Relaxed crystal structures

PtTi4O10 (I41/a), relaxed in r2SCAN+U:
{"group": "I4_1/a", "origin": 1, "cell": {"a": 8.564, "c": 9.523}, "sites": [["Pt", "4a", 0, 0, 0], ["Ti", "16f", 0.2033, 0.9009, 0.2474], ["O", "8e", 0, 0, 0.21], ["O", "16f", 0.204, 0.8959, 0.0383], ["O", "16f", 0.1965, 0.9009, 0.4556]]}

PtTi2O6 (Pnma), relaxed in r2SCAN+U:
{"group": "Pbnm", "cell": {"a": 4.757, "b": 9.653, "c": 9.068}, "sites": [["Pt", "4c", 0.9604, 0.865, 0.25], ["Ti", "8d", 0.9536, 0.8634, 0.5834], ["O", "4c", 0.8404, 0.2196, 0.25], ["O", "8d", 0.8456, 0.2289, 0.5773], ["O", "4c", 0.2138, 0.0329, 0.25], ["O", "8d", 0.2075, 0.0308, 0.5817]]}

PtTi13O28 (C2), relaxed in r2SCAN+U:
{"group": "C2", "cell": {"a": 12.025, "b": 9.57, "c": 8.502, "beta": 98.11}, "sites": [["Pt", "2a", 0, 0.0007, 0], ["Ti", "4c", 0.1434, -0.0038, 0.4296], ["Ti", "4c", 0.2866, 0.0038, 0.8566], ["Ti", "4c", 0.4284, 0, 0.2865], ["Ti", "4c", 0.0728, 0.2508, 0.2175], ["Ti", "4c", 0.2127, 0.2494, 0.6425], ["Ti", "4c", 0.3554, 0.2501, 0.0739], ["Ti", "2b", 0, 0.7498, 0.5], ["O", "2a", 0, 0.2098, 0], ["O", "2a", 0, 0.7917, 0], ["O", "4c", 0.1424, 0.2066, 0.428], ["O", "4c", 0.1435, 0.7915, 0.4287], ["O", "4c", 0.2847, 0.2085, 0.8572], ["O", "4c", 0.2847, 0.7936, 0.8562], ["O", "4c", 0.4283, 0.2077, 0.287], ["O", "4c", 0.4292, 0.7916, 0.2868], ["O", "4c", 0.0744, 0.0397, 0.2195], ["O", "4c", 0.0709, 0.4563, 0.2144], ["O", "4c", 0.2161, 0.043, 0.6416], ["O", "4c", 0.2127, 0.4562, 0.6419], ["O", "4c", 0.3597, 0.045, 0.0716], ["O", "4c", 0.3532, 0.4615, 0.0734], ["O", "2b", 0, 0.9555, 0.5], ["O", "2b", 0, 0.5422, 0.5]]}

PtTi5O12 (P2/c), relaxed in r2SCAN+U:
{"group": "P2/c", "cell": {"a": 4.529, "b": 5.527, "c": 14.906, "beta": 90.22}, "sites": [["Pt", "2e", 0, 0.8563, 0.25], ["Ti", "4g", 0.0024, 0.177, 0.0808], ["Ti", "2f", 0.5, 0.3467, 0.25], ["Ti", "4g", 0.5045, 0.6723, 0.0841], ["O", "4g", 0.2746, 0.3828, 0.1396], ["O", "4g", 0.2705, 0.3827, 0.4733], ["O", "4g", 0.2695, 0.3885, 0.8081], ["O", "4g", 0.2344, 0.1171, 0.3085], ["O", "4g", 0.2288, 0.1177, 0.636], ["O", "4g", 0.2296, 0.1164, 0.9739]]}

PdTi9O20 (I-4), relaxed in r2SCAN+U:
{"group": "I-4", "cell": {"a": 8.509, "c": 9.547}, "sites": [["Pd", "2a", 0, 0, 0], ["Ti", "2c", 0, 0.5, 0.25], ["Ti", "8g", 0.2029, 0.9002, 0.2486], ["Ti", "8g", 0.4018, 0.799, 0.9965], ["O", "4e", 0, 0, 0.2079], ["O", "4f", 0, 0.5, 0.4564], ["O", "8g", 0.2041, 0.8967, 0.0401], ["O", "8g", 0.1979, 0.9018, 0.4558], ["O", "8g", 0.3993, 0.8014, 0.2072], ["O", "8g", 0.3998, 0.7997, 0.7913]]}

PtTi11O24 (Pmm2), relaxed in r2SCAN+U:
{"group": "Pmm2", "cell": {"a": 3.815, "b": 11.393, "c": 9.567}, "sites": [["Pt", "1a", 0, 0, 0.0071], ["Ti", "2g", 0, 0.3349, -0.0046], ["Ti", "2g", 0, 0.1711, 0.2523], ["Ti", "1b", 0, 0.5, 0.2498], ["Ti", "2h", 0.5, 0.1669, 0.5001], ["Ti", "1d", 0.5, 0.5, 0.4981], ["Ti", "1c", 0.5, 0, 0.7511], ["Ti", "2h", 0.5, 0.3335, 0.7488], ["O", "1a", 0, 0, 0.2145], ["O", "1a", 0, 0, 0.7952], ["O", "2g", 0, 0.3342, 0.207], ["O", "2g", 0, 0.3333, 0.7902], ["O", "2g", 0, 0.1719, 0.0423], ["O", "2g", 0, 0.1655, 0.4582], ["O", "1b", 0, 0.5, 0.0422], ["O", "1b", 0, 0.5, 0.4565], ["O", "2h", 0.5, 0.1697, 0.2937], ["O", "2h", 0.5, 0.1673, 0.7075], ["O", "1d", 0.5, 0.5, 0.2916], ["O", "1d", 0.5, 0.5, 0.7051], ["O", "1c", 0.5, 0, 0.5447], ["O", "1c", 0.5, 0, 0.9597], ["O", "2h", 0.5, 0.3332, 0.5406], ["O", "2h", 0.5, 0.3375, 0.954]]}

PtTi15O32 (I-4m2), relaxed in r2SCAN+U:
{"group": "I-4m2", "cell": {"a": 7.602, "c": 19.142}, "sites": [["Pt", "2a", 0, 0, 0], ["Ti", "2b", 0, 0, 0.5], ["Ti", "4f", 0, 0.5, 0.9961], ["Ti", "8h", 0.2503, 0.7503, 0.25], ["Ti", "8i", 0.2541, 0, 0.8749], ["Ti", "8i", 0.2475, 0, 0.3745], ["O", "4e", 0, 0, 0.1046], ["O", "4e", 0, 0, 0.3954], ["O", "4f", 0, 0.5, 0.1028], ["O", "4f", 0, 0.5, 0.8948], ["O", "16j", 0.2503, 0.7479, 0.1465], ["O", "8i", 0.2564, 0, 0.9803], ["O", "8i", 0.2505, 0, 0.7719], ["O", "8i", 0.2493, 0, 0.2705], ["O", "8i", 0.2478, 0, 0.4772]]}

Ti11RuO24 (C222), relaxed in r2SCAN+U:
{"group": "C222", "cell": {"a": 5.378, "b": 16.145, "c": 9.553}, "sites": [["Ru", "2a", 0, 0, 0], ["Ti", "4g", 0, 0.3327, 0], ["Ti", "4h", 0, 0.1666, 0.5], ["Ti", "2c", 0.5, 0, 0.5], ["Ti", "8l", 0.7455, 0.0849, 0.2499], ["Ti", "4k", 0.25, 0.25, 0.2508], ["O", "4i", 0, 0, 0.2044], ["O", "8l", -0.0012, 0.3327, 0.2094], ["O", "8l", 0.0017, 0.1662, 0.2928], ["O", "4j", 0, 0.5, 0.2919], ["O", "8l", 0.7463, 0.0857, 0.043], ["O", "8l", 0.75, 0.0831, 0.4574], ["O", "4k", 0.25, 0.25, 0.0451], ["O", "4k", 0.25, 0.25, 0.4588]]}

PdTi11O24 (C222), relaxed in r2SCAN+U:
{"group": "C222", "cell": {"a": 5.378, "b": 16.143, "c": 9.545}, "sites": [["Pd", "2a", 0, 0, 0], ["Ti", "4g", 0, 0.3321, 0], ["Ti", "4h", 0, 0.1666, 0.5], ["Ti", "2c", 0.5, 0, 0.5], ["Ti", "8l", 0.7479, 0.0839, 0.2495], ["Ti", "4k", 0.25, 0.25, 0.2508], ["O", "4i", 0, 0, 0.2083], ["O", "8l", -0.0014, 0.3332, 0.2081], ["O", "8l", 0.0005, 0.1669, 0.2927], ["O", "4j", 0, 0.5, 0.2923], ["O", "8l", 0.747, 0.0857, 0.0416], ["O", "8l", 0.7506, 0.083, 0.4572], ["O", "4k", 0.25, 0.25, 0.0441], ["O", "4k", 0.25, 0.25, 0.4585]]}

PdTi11O24 (C222), relaxed in HSE06:
{"group": "C222", "cell": {"a": 5.344, "b": 16.041, "c": 9.515}, "sites": [["Pd", "2a", 0, 0, 0], ["Ti", "4g", 0, 0.3324, 0], ["Ti", "4h", 0, 0.1667, 0.5], ["Ti", "2c", 0.5, 0, 0.5], ["Ti", "8l", 0.7478, 0.084, 0.2495], ["Ti", "4k", 0.25, 0.25, 0.2505], ["O", "4i", 0, 0, 0.2069], ["O", "8l", -0.0018, 0.3332, 0.2075], ["O", "8l", 0.0008, 0.1668, 0.2932], ["O", "4j", 0, 0.5, 0.2928], ["O", "8l", 0.7472, 0.0856, 0.0416], ["O", "8l", 0.7505, 0.0831, 0.4564], ["O", "4k", 0.25, 0.25, 0.0449], ["O", "4k", 0.25, 0.25, 0.4579]]}

Ti9GeO20 (I-4), relaxed in r2SCAN+U:
{"group": "I-4", "cell": {"a": 8.433, "c": 9.594}, "sites": [["Ge", "2a", 0, 0, 0], ["Ti", "2c", 0, 0.5, 0.25], ["Ti", "8g", 0.2, 0.9013, 0.2513], ["Ti", "8g", 0.3946, 0.8016, -0.0018], ["O", "4e", 0, 0, 0.1977], ["O", "4f", 0, 0.5, 0.4561], ["O", "8g", 0.1966, 0.9017, 0.0383], ["O", "8g", 0.1988, 0.9024, 0.4551], ["O", "8g", 0.3962, 0.802, 0.205], ["O", "8g", 0.4002, 0.799, 0.792]]}

PdTi11O24 (Pmmm), relaxed in r2SCAN+U:
{"group": "Pmmm", "cell": {"a": 6.509, "b": 8.926, "c": 6.49}, "sites": [["Pd", "1a", 0, 0, 0], ["Ti", "2m", 0, 0.3342, 0], ["Ti", "1f", 0.5, 0.5, 0], ["Ti", "2o", 0.5, 0.1657, 0], ["Ti", "1d", 0.5, 0, 0.5], ["Ti", "2p", 0.5, 0.3332, 0.5], ["Ti", "1g", 0, 0.5, 0.5], ["Ti", "2n", 0, 0.169, 0.5], ["O", "2k", 0.1951, 0.5, 0], ["O", "4y", 0.1973, 0.171, 0], ["O", "2s", 0.5, 0, 0.1947], ["O", "4v", 0.5, 0.3336, 0.1948], ["O", "2l", 0.3047, 0.5, 0.5], ["O", "4z", 0.3054, 0.167, 0.5], ["O", "2q", 0, 0, 0.3067], ["O", "4u", 0, 0.3338, 0.3053]]}

PdTi11O24 (P2), relaxed in r2SCAN+U:
{"group": "P2", "cell": {"a": 4.541, "b": 5.511, "c": 14.799, "beta": 90.17}, "sites": [["Pd", "1a", 0, 0.8557, 0], ["Ti", "1b", 0, 0.1722, 0.5], ["Ti", "1c", 0.5, 0.3471, 0], ["Ti", "1d", 0.5, 0.6731, 0.5], ["Ti", "2e", 0.0052, 0.1743, 0.8312], ["Ti", "2e", 1.0031, 0.8253, 0.6665], ["Ti", "2e", 0.5072, 0.6742, 0.8333], ["Ti", "2e", 0.5025, 0.328, 0.6656], ["O", "2e", 0.2765, 0.3828, 0.8891], ["O", "2e", 0.7295, 0.6171, 0.6099], ["O", "2e", 0.269, 0.3819, 0.2242], ["O", "2e", 0.7268, 0.6168, 0.278], ["O", "2e", 0.272, 0.3821, 0.5561], ["O", "2e", 0.731, 0.6109, 0.9418], ["O", "2e", 0.2321, 0.1161, 0.0583], ["O", "2e", 0.7708, 0.8822, 0.4438], ["O", "2e", 0.2273, 0.118, 0.3901], ["O", "2e", 0.7698, 0.8839, 0.1137], ["O", "2e", 0.231, 0.1171, 0.7227], ["O", "2e", 0.7728, 0.8836, 0.7755]]}

PtTi5O12 (P-421m), relaxed in r2SCAN+U:
{"group": "P-42_1m", "cell": {"a": 4.597, "c": 17.961}, "sites": [["Pt", "2c", 0, 0.5, 0.2087], ["Ti", "2c", 0, 0.5, 0.0407], ["Ti", "2c", 0, 0.5, 0.3767], ["Ti", "2c", 0, 0.5, 0.5418], ["Ti", "2c", 0, 0.5, 0.7071], ["Ti", "2c", 0, 0.5, 0.8755], ["O", "4e", 0.3074, 0.8074, 0.2087], ["O", "4e", 0.3057, 0.8057, 0.0416], ["O", "4e", 0.3057, 0.8057, 0.3758], ["O", "4e", 0.3048, 0.8048, 0.5412], ["O", "4e", 0.3031, 0.8031, 0.7052], ["O", "4e", 0.3031, 0.8031, 0.8774]]}

PtTi5O12 (Pnc2), relaxed in r2SCAN+U:
{"group": "Pnc2", "cell": {"a": 14.895, "b": 4.541, "c": 5.51}, "sites": [["Pt", "2a", 0, 0, 0.8579], ["Ti", "2b", 0.5, 0, 0.1727], ["Ti", "4c", 0.8298, 0.0003, 0.1763], ["Ti", "4c", 0.665, -0.0002, 0.8266], ["O", "4c", 0.8851, 0.2734, 0.383], ["O", "4c", 0.6092, 0.7282, 0.6175], ["O", "4c", 0.2261, 0.2707, 0.3831], ["O", "4c", 0.2789, 0.7295, 0.6166], ["O", "4c", 0.5558, 0.2714, 0.382], ["O", "4c", 0.9386, 0.736, 0.6137]]}
